Relaxed structures from a DFT study of gaseous TaH4; name: tantalum tetrahydride

They can include metastable forms and fragments. An ion may have rearranged or come apart. Learned potentials proposed many of the starting structures.

The neutral form of TaH4 (4 H and 1 Ta atoms, doublet), relaxed in ωB97X-D3(BJ):
5
pbc="F F F"
Ta 0 0 0
H 0.643 -1.405 -0.871
H 1.027 1.428 -0.228
H -0.041 -0.286 1.75
H -1.629 0.263 -0.651

The cation of TaH4 (4 H and 1 Ta atoms, charge +1, singlet), relaxed in ωB97X-D3(BJ):
5
pbc="F F F"
Ta 0 -0.001 0
H 0.325 -1.471 -0.848
H 1.413 0.994 -0.008
H -0.441 -0.359 1.632
H -1.297 0.837 -0.776

The anion of TaH4 (4 H and 1 Ta atoms, charge -1, triplet), relaxed in ωB97X-D3(BJ):
5
pbc="F F F"
Ta 0 0 0
H -0.828 0.662 -1.517
H 0.853 -1.59 -0.415
H -1.269 -0.296 1.316
H 1.243 1.224 0.616
